Relaxed structures from a DFT study of one Pt atom on free-standing monolayer 1T-ZrS2 with two S vacancies, one in each face and as close as they can be

They can include metastable forms and reference structures, such as a clean host or a free molecule. Learned potentials proposed many of the starting structures, and made any amorphous part.

A slab (PtS30Zr16), relaxed in r2SCAN+rVV10:
47
Lattice="14.7135 0 0 -7.3568 12.7423 0 0 0 17" pbc="T T F"
S 2.79 5.841 6.927
S 10.083 5.824 6.945
S -0.905 12.242 6.926
S 0.86 2.624 7.001
S 4.617 2.668 7.017
S -0.935 5.832 6.952
S -2.776 9.02 6.952
S 0.929 9.034 6.966
S -4.657 12.179 7
S 8.297 2.648 7.059
S 11.992 2.627 7.069
S 6.439 5.865 7.059
S 4.605 9.114 7.112
S 8.269 9.076 7.069
S 2.836 12.178 7.112
Zr 2.75 1.589 8.395
Zr 0.958 4.841 8.37
Zr 11.906 4.839 8.412
Zr 2.713 7.901 8.423
Zr 10.141 7.895 8.412
Zr -0.928 7.961 8.358
Zr 0.84 11.146 8.423
Zr -2.688 11.155 8.369
Zr 6.437 1.601 8.485
Zr 10.114 1.591 8.492
Zr 4.602 4.777 8.485
Zr 8.275 4.779 8.528
Zr 6.431 7.967 8.492
Zr -0.899 1.877 8.631
Zr -6.184 11.029 8.631
Zr 4.311 10.987 8.756
S 0.88 6.894 9.85
S 4.571 0.511 9.864
S 8.262 0.515 9.913
S 12.07 0.498 9.865
S 2.725 3.707 9.865
S 6.425 3.712 9.947
S 10.13 3.726 9.918
S -2.737 6.918 9.869
S 4.575 6.901 9.913
S 8.289 6.914 9.917
S -0.949 10.061 9.85
S 6.464 10.209 9.864
Pt 0.898 0.521 9.993
S -0.906 3.838 9.993
S -4.489 10.042 9.992
S 2.592 9.994 10.074

A slab (PtS30Zr16), relaxed in r2SCAN+rVV10:
47
Lattice="14.7135 0 0 -7.3568 12.7423 0 0 0 17" pbc="T T F"
S 4.666 2.697 6.919
S -0.929 5.834 6.944
S -2.771 9.025 6.945
S 0.871 2.603 6.991
S 11.83 2.665 6.968
S 10.055 5.808 6.95
S 2.782 5.863 6.984
S 8.221 8.917 6.968
S 0.949 9.046 6.967
S -4.669 12.199 6.991
S -0.89 12.224 6.985
S 8.267 2.641 7.053
S 6.419 5.843 7.053
S 4.619 9.161 7.168
S 2.884 12.166 7.168
Zr 2.93 1.694 8.221
Zr -1.032 1.918 8.408
Zr 0.927 4.843 8.391
Zr 11.889 4.87 8.418
Zr 2.73 7.946 8.443
Zr 10.16 7.865 8.418
Zr -0.927 7.962 8.367
Zr -6.214 10.894 8.408
Zr -2.701 11.127 8.391
Zr 0.888 11.137 8.443
Zr 6.506 1.591 8.503
Zr 10.115 1.607 8.543
Zr 4.629 4.843 8.503
Zr 8.268 4.776 8.514
Zr 6.447 7.96 8.544
Zr 4.441 11.061 8.823
Pt 6.767 12.404 9.558
S 4.504 0.543 9.809
S 2.72 3.633 9.809
S 6.422 3.711 9.932
S -0.915 3.798 9.92
S 10.124 3.77 9.929
S -2.716 6.929 9.9
S 0.891 6.892 9.865
S 8.325 6.887 9.929
S -4.527 10.055 9.92
S -0.945 10.072 9.865
S 8.223 0.501 9.958
S 11.885 0.66 10.048
S 4.542 6.875 9.958
S 6.512 9.967 10.048
S 2.647 10.026 10.081

A slab (PtS30Zr16), relaxed in r2SCAN+rVV10:
47
Lattice="14.7135 0 0 -7.3568 12.7423 0 0 0 17" pbc="T T F"
S 4.687 2.708 6.919
S 0.823 2.768 6.952
S 2.792 5.86 7.042
S -4.551 12.075 6.952
S -0.889 12.234 7.042
S 8.279 2.662 7.137
S 11.861 2.678 7.083
S -0.992 5.848 7.072
S 6.443 5.843 7.136
S 10.05 5.804 7.101
S 8.248 8.936 7.081
S -2.79 8.964 7.072
S 0.911 9.023 7.069
S 4.614 9.101 7.192
S 2.83 12.192 7.192
Pt 0.564 0.329 7.441
Zr 2.893 1.672 8.176
Zr 0.887 4.774 8.455
Zr 2.705 7.892 8.498
Zr -0.934 7.958 8.489
Zr -2.781 11.127 8.457
Zr 0.829 11.142 8.496
Zr 6.446 1.597 8.558
Zr 10.035 1.608 8.614
Zr 13.548 1.839 8.594
Zr 4.603 4.788 8.556
Zr 8.261 4.772 8.634
Zr 11.888 4.87 8.584
Zr 6.407 7.892 8.613
Zr 10.159 7.864 8.583
Zr 8.366 10.817 8.592
Zr 4.404 11.04 8.779
S 4.449 0.569 9.831
S 2.715 3.573 9.83
S 0.916 6.891 9.948
S -0.933 10.094 9.947
S 8.223 0.509 10.017
S 12.004 0.534 10.011
S 6.384 3.688 10.033
S -0.885 3.817 10.033
S 4.551 6.87 10.016
S -4.496 10.07 10.033
S 6.463 10.131 10.01
S 10.105 3.71 10.058
S -2.721 6.926 10.051
S 8.263 6.899 10.057
S 2.667 10.038 10.081

A slab (S30Zr16), relaxed in r2SCAN+rVV10:
46
Lattice="14.7135 0 0 -7.3568 12.7423 0 0 0 17" pbc="T T F"
S 4.727 2.713 6.922
S 11.891 2.624 7.003
S -0.945 5.792 7.009
S 2.767 5.797 7.012
S 10.06 5.793 7.021
S -2.799 9.004 7.009
S 0.902 9 6.998
S 8.232 8.962 7.003
S -0.939 12.216 7.012
S 0.857 2.491 7.125
S 8.297 2.642 7.097
S 6.45 5.841 7.096
S -4.757 12.215 7.125
S 4.573 9.077 7.156
S 2.804 12.14 7.156
Zr 3.01 1.722 8.249
Zr -0.962 7.923 8.412
Zr 2.683 7.86 8.45
Zr 0.806 11.111 8.45
Zr 6.516 1.58 8.55
Zr 13.599 1.846 8.503
Zr 0.907 4.766 8.455
Zr 4.64 4.83 8.55
Zr 11.884 4.837 8.495
Zr 10.145 7.849 8.495
Zr 8.413 10.83 8.503
Zr -2.762 11.121 8.455
Zr 10.07 1.565 8.559
Zr 8.276 4.762 8.576
Zr 6.404 7.914 8.559
Zr 4.317 10.972 8.784
S 4.524 0.54 9.858
S 12.066 0.478 9.903
S 2.743 3.624 9.858
S 0.866 6.85 9.902
S -0.978 10.043 9.903
S 6.461 10.187 9.903
S 8.252 0.468 10.009
S -0.926 3.733 9.987
S 6.424 3.693 9.992
S 10.115 3.693 9.988
S -2.746 6.893 9.98
S 4.545 6.889 10.009
S 8.27 6.89 9.988
S -4.573 10.05 9.987
S 2.582 9.97 10.078
